Relaxed crystal structures

Na3LiBe2F8 (P21/c), relaxed in r2SCAN:
{"group": "P2_1/a", "cell": {"a": 12.802, "b": 5.08, "c": 9.078, "beta": 91.83}, "sites": [["Na", "4e", 0.2551, 0.174, 0.2361], ["Na", "4e", 0.0827, 0.2255, 0.9297], ["Na", "4e", 0.0901, 0.7296, 0.4259], ["Li", "4e", 0.0023, 0.2535, 0.2529], ["Be", "4e", 0.1338, 0.2307, 0.6005], ["Be", "4e", 0.1379, 0.7295, 0.0968], ["F", "4e", 0.0741, 0.2378, 0.4478], ["F", "4e", 0.0708, 0.4235, 0.6991], ["F", "4e", 0.1232, 0.9516, 0.6666], ["F", "4e", 0.2441, 0.3369, 0.5918], ["F", "4e", 0.124, 0.4594, 0.1703], ["F", "4e", 0.2503, 0.8155, 0.0799], ["F", "4e", 0.0769, 0.7323, 0.9444], ["F", "4e", 0.0795, 0.9401, 0.1897]]}

Na2BeF4 (P21/c), relaxed in r2SCAN:
{"group": "P2_1/n", "cell": {"a": 5.329, "b": 6.5, "c": 8.947, "beta": 94.5}, "sites": [["Na", "4e", 0.2784, 0.3463, 0.5707], ["Na", "4e", 0.2829, 1.0005, 0.2986], ["Be", "4e", 0.2289, 0.7787, 0.5808], ["F", "4e", 0.277, 0.0069, 0.5582], ["F", "4e", 0.0245, 0.7477, 0.6924], ["F", "4e", 0.4789, 0.6674, 0.6373], ["F", "4e", 0.1495, 0.67, 0.4287]]}

KNa2BeF5 (I4/mcm), relaxed in r2SCAN:
{"group": "I4/mcm", "cell": {"a": 6.516, "c": 10.306}, "sites": [["K", "4a", 0, 0, 0.25], ["Na", "8h", 0.1868, 0.6868, 0], ["Be", "4b", 0, 0.5, 0.25], ["F", "4c", 0, 0, 0], ["F", "16l", 0.131, 0.631, 0.6555]]}

Na3LiBe2F8 (C2/c), relaxed in r2SCAN:
{"group": "C2/c", "cell": {"a": 9.09, "b": 5.077, "c": 12.803, "beta": 91.73}, "sites": [["Li", "4a", 0, 0, 0], ["Na", "4e", 0, 0.9236, 0.25], ["Na", "8f", 0.6778, 0.9778, 0.0861], ["Be", "8f", 0.3486, 0.9804, 0.136], ["F", "8f", 0.1962, 0.9887, 0.0757], ["F", "8f", 0.4456, 0.1811, 0.0754], ["F", "8f", 0.4167, 0.7042, 0.1231], ["F", "8f", 0.3363, 0.0756, 0.2475]]}

Na3BeF5 (P4/ncc), relaxed in r2SCAN:
{"group": "P4/ncc", "origin": 1, "cell": {"a": 6.684, "c": 9.61}, "sites": [["Na", "4c", 0, 0.5, 0.0321], ["Na", "8f", 0.2177, 0.2177, 0.25], ["Be", "4b", 0, 0, 0], ["F", "4c", 0, 0.5, 0.3011], ["F", "16g", 0.1794, 0.0474, 0.9042]]}

Na3BeF5 (P4/nmm), relaxed in r2SCAN:
{"group": "P4/nmm", "origin": 2, "cell": {"a": 6.823, "c": 4.729}, "sites": [["Na", "2c", 0.25, 0.25, 0.4246], ["Na", "4d", 0, 0, 0], ["Be", "2b", 0.75, 0.25, 0.5], ["F", "2c", 0.25, 0.25, 0.8925], ["F", "8i", 0.25, 0.5675, 0.3064]]}

Na3LiBe2F8 (C2/c), relaxed in PBEsol:
{"group": "C2/c", "cell": {"a": 9.167, "b": 5.106, "c": 12.905, "beta": 91.82}, "sites": [["Li", "4a", 0, 0, 0], ["Na", "4e", 0, 0.9259, 0.25], ["Na", "8f", 0.6775, 0.979, 0.0873], ["Be", "8f", 0.3488, 0.9818, 0.1353], ["F", "8f", 0.1969, 0.9907, 0.0755], ["F", "8f", 0.4458, 0.1814, 0.0752], ["F", "8f", 0.416, 0.7052, 0.1228], ["F", "8f", 0.337, 0.0772, 0.2464]]}
